Relaxed crystal structures

Tb2PtAl6Si4 (R-3m), relaxed in PBE:
{"group": "R-3m", "cell": {"a": 4.172, "c": 50.898}, "sites": [["Tb", "6c", 0, 0, 0.4339], ["Pt", "3a", 0, 0, 0], ["Al", "6c", 0, 0, 0.0501], ["Al", "6c", 0, 0, 0.1851], ["Al", "6c", 0, 0, 0.3179], ["Si", "6c", 0, 0, 0.1351], ["Si", "6c", 0, 0, 0.2661]]}

Tb2IrAl4Si2 (I4/mmm), relaxed in PBE:
{"group": "I4/mmm", "cell": {"a": 4.185, "c": 19.587}, "sites": [["Tb", "4e", 0, 0, 0.1865], ["Ir", "2a", 0, 0, 0], ["Al", "8g", 0, 0.5, 0.07], ["Si", "4e", 0, 0, 0.3378]]}

PrIrAl4Si2 (P4/mmm), relaxed in PBE:
{"group": "P4/mmm", "cell": {"a": 4.27, "c": 8.054}, "sites": [["Pr", "1a", 0, 0, 0], ["Ir", "1b", 0, 0, 0.5], ["Al", "4i", 0, 0.5, 0.3328], ["Si", "2h", 0.5, 0.5, 0.1441]]}

BaPtAl4Si2 (P4/mmm), relaxed in PBE:
{"group": "P4/mmm", "cell": {"a": 4.378, "c": 8.132}, "sites": [["Ba", "1a", 0, 0, 0], ["Pt", "1b", 0, 0, 0.5], ["Al", "4i", 0, 0.5, 0.3316], ["Si", "2h", 0.5, 0.5, 0.1489]]}
